Relaxed surfaces of Mg4PtRh6As6 (Im-3m)

Miller indices refer to the conventional cell with roughly a = 8.1 Å. A slab's termination, or an adsorbate's site, needn't be the most stable one. Unless it was free, the lattice is the bulk crystal's, which may come from another functional.

A (111) slab (30 As, 20 Mg, 5 Pt and 30 Rh atoms), relaxed in r2SCAN with the first 31 atoms held:
85
Lattice="11.498 0 0 5.749 9.9575 0 0 0 25.2246" pbc="T T F"
Pt 0 0 11.014
As 5.749 1.203 11.864
As 3.916 4.377 11.864
As 7.582 4.377 11.864
Mg 2.874 1.66 12.187
Mg 8.623 1.66 12.187
Rh 10.061 4.149 12.187
Rh 12.935 4.149 12.187
Mg 5.749 6.638 12.187
Rh 8.623 6.638 12.187
Mg 11.498 6.638 12.187
Rh 14.372 6.638 12.187
Rh 10.061 9.128 12.187
Rh 12.935 9.128 12.187
As 11.498 2.116 12.51
As 7.582 8.899 12.51
As 15.414 8.899 12.51
Pt 5.749 3.319 13.361
As 11.498 4.522 14.211
As 9.665 7.697 14.211
As 13.331 7.697 14.211
Mg 0 0 14.534
Rh 2.874 0 14.534
Mg 5.749 0 14.534
Rh 8.623 0 14.534
Rh 1.437 2.489 14.534
Rh 10.061 2.489 14.534
Mg 2.874 4.979 14.534
Mg 8.623 4.979 14.534
Rh 4.312 7.468 14.534
Rh 7.186 7.468 14.534
As 11.498 4.432 7.166
As 9.587 7.742 7.166
As 13.409 7.742 7.166
Mg 0 0 7.272
As 3.858 2.228 7.646
As 7.64 2.228 7.646
Mg 8.628 4.982 7.648
Mg 14.368 4.982 7.648
As 5.749 5.502 7.646
Mg 11.498 9.952 7.648
Rh 10.099 2.528 7.663
Rh 12.897 2.528 7.663
Rh 7.239 7.482 7.663
Rh 15.757 7.482 7.663
Rh 8.638 9.905 7.663
Rh 14.358 9.905 7.663
Pt 11.498 6.638 8.669
As 1.833 1.059 9.533
As 9.665 1.059 9.533
Mg 5.749 3.319 9.497
As 5.749 7.84 9.533
Rh 4.31 0.865 9.876
Rh 7.188 0.865 9.876
Rh 2.904 3.3 9.876
Rh 8.594 3.3 9.876
Mg 11.498 3.394 9.855
Rh 4.343 5.792 9.876
Rh 7.155 5.792 9.876
Mg 8.688 8.261 9.855
Mg 14.308 8.261 9.855
As 9.666 5.581 10.187
As 13.329 5.581 10.187
As 11.498 8.753 10.187
As 3.925 2.266 14.85
As 7.573 2.266 14.85
As 5.749 5.425 14.85
Pt 11.498 6.638 15.704
Rh 4.369 0.786 16.745
Rh 7.128 0.786 16.745
As 1.966 1.135 16.717
As 9.532 1.135 16.717
Rh 2.865 3.391 16.745
Rh 8.632 3.391 16.745
Rh 4.245 5.78 16.745
Rh 7.253 5.78 16.745
As 5.749 7.688 16.717
Mg 11.498 3.29 16.785
Mg 8.599 8.312 16.785
Mg 14.397 8.312 16.785
Mg 5.749 3.319 17.149
As 9.609 5.548 17.218
As 13.387 5.548 17.218
As 11.498 8.82 17.218
Pt 0 0 17.401

A (211) slab (24 As, 16 Mg, 4 Pt and 24 Rh atoms), relaxed in r2SCAN:
68
Lattice="7.041 0 0 0 11.498 0 0 0 27.6167" pbc="T T F"
Mg 3.498 3.127 7.445
As 3.94 5.869 7.561
As 6.161 1.909 7.77
As 6.141 9.564 7.847
Rh 5.844 4.261 8.199
Rh 5.888 7.216 8.255
Mg 1.222 5.732 8.501
Rh 1.153 2.768 8.82
Rh 1.068 8.703 8.941
Mg 0.927 11.481 8.901
Pt 4.821 11.493 8.94
Rh 3.482 4.349 9.738
Rh 3.483 7.164 9.684
As 3.199 9.659 9.705
As 3.174 1.749 9.821
As 5.54 5.727 10.085
Mg 5.82 2.753 10.478
Mg 5.819 8.714 10.523
As 1.471 3.895 11.049
As 1.503 7.578 11.075
As 6.226 11.485 11.06
Rh 1.219 1.418 11.377
Rh 1.239 10.071 11.379
Mg 3.574 11.462 12.048
Rh 3.547 2.836 12.119
Pt 7.035 5.743 12.142
Mg 3.49 5.756 12.138
Rh 3.549 8.652 12.11
Rh 5.898 1.441 13.035
Rh 5.895 10.051 13.05
As 5.545 3.917 13.212
As 5.539 7.568 13.213
As 0.898 11.484 13.387
Mg 1.178 2.865 13.81
Mg 1.169 8.614 13.806
As 1.449 5.735 14.23
As 3.849 1.819 14.404
As 3.843 9.666 14.404
Rh 3.493 4.302 14.567
Rh 3.49 7.19 14.582
Mg 5.898 0.007 15.479
Rh 5.839 2.903 15.506
Rh 5.841 8.585 15.498
Pt 2.353 11.492 15.475
Mg 5.814 5.713 15.568
Rh 1.108 4.322 16.238
Rh 1.128 7.167 16.24
As 0.844 1.829 16.541
As 3.162 5.736 16.557
As 0.876 9.644 16.568
Mg 3.57 2.965 17.094
Mg 3.568 8.502 17.139
As 3.848 11.476 17.531
As 6.214 7.498 17.796
Rh 5.905 1.415 17.933
As 6.189 3.91 17.912
Rh 5.906 10.098 17.879
Rh 1.279 2.954 18.676
Mg 1.42 5.732 18.715
Pt 4.567 5.744 18.677
Rh 1.194 8.517 18.797
Mg 1.125 11.481 19.116
Rh 3.5 1.467 19.362
Rh 3.544 10.01 19.417
As 3.247 3.815 19.77
As 3.227 7.658 19.846
As 5.448 0.12 20.056
Mg 5.89 8.876 20.171

A (100) slab (18 As, 12 Mg, 3 Pt and 18 Rh atoms), relaxed in r2SCAN with the first 24 atoms held:
51
Lattice="8.1303 0 0 0 8.1303 0 0 0 25.9758" pbc="T T F"
As 0 0 10.676
Rh 4.065 0 11.235
Mg 2.033 2.033 11.235
Mg 6.098 2.033 11.235
Rh 0 4.065 11.235
Mg 2.033 6.098 11.235
Mg 6.098 6.098 11.235
As 4.065 4.065 11.795
Pt 0 0 13.268
As 2.592 0 13.268
As 5.538 0 13.268
Rh 4.065 2.033 13.268
As 0 2.592 13.268
Rh 2.033 4.065 13.268
Rh 6.098 4.065 13.268
As 0 5.538 13.268
Rh 4.065 6.098 13.268
As 4.065 4.065 14.741
Rh 4.065 0 15.3
Mg 2.033 2.033 15.3
Mg 6.098 2.033 15.3
Rh 0 4.065 15.3
Mg 2.033 6.098 15.3
Mg 6.098 6.098 15.3
Mg 1.925 1.925 7.206
Mg 6.206 1.925 7.206
Mg 1.925 6.206 7.206
Mg 6.206 6.206 7.206
Rh 4.065 0 7.267
Rh 0 4.065 7.267
As 0 0 7.701
As 4.065 1.519 9.12
As 1.519 4.065 9.12
As 6.612 4.065 9.12
As 4.065 6.612 9.12
Rh 2.022 0 9.286
Rh 6.108 0 9.286
Rh 0 2.022 9.286
Pt 4.065 4.065 9.304
Rh 0 6.108 9.286
As 0 0 15.858
Pt 4.065 4.065 17.124
Rh 2.045 0 17.231
Rh 6.086 0 17.231
Rh 0 2.045 17.231
Rh 0 6.086 17.231
As 4.065 1.484 17.385
As 1.484 4.065 17.385
As 6.647 4.065 17.385
As 4.065 6.647 17.385
As 0 0 18.664

A (110) slab (12 As, 8 Mg, 2 Pt and 12 Rh atoms), relaxed in r2SCAN with the first 15 atoms held:
34
Lattice="7.041 0 0 -2.347 6.6384 0 0 0 24.4007" pbc="T T F"
Rh 5.868 0.83 10.044
Rh -1.174 5.809 10.044
Mg 3.521 0 11.482
As 0.85 1.203 11.482
Mg -1.174 3.319 11.482
Pt 2.347 3.319 11.482
As 3.844 5.436 11.482
Rh 5.868 0.83 12.919
Rh -1.174 5.809 12.919
As 3.844 2.261 13.315
As 0.85 4.377 13.315
Rh 3.521 0 14.356
Mg 1.174 1.66 14.356
Rh -1.174 3.319 14.356
Mg 3.521 4.979 14.356
As 5.403 1.159 7.448
As -0.709 5.48 7.448
Rh 3.38 2.588 7.494
Rh 1.314 4.05 7.494
Mg 1.02 1.442 8.336
Mg 3.674 5.196 8.336
Rh 3.521 0 8.712
Rh -1.174 3.319 8.712
As 3.839 2.264 9.727
As 0.855 4.374 9.727
As 5.472 1.109 15.365
As -0.778 5.529 15.365
Rh 3.517 2.492 15.924
Rh 1.177 4.147 15.924
Pt 0 0 16.787
Mg 3.521 0 17.045
Mg -1.174 3.319 17.045
As 1.414 2 17.244
As 3.28 4.638 17.244
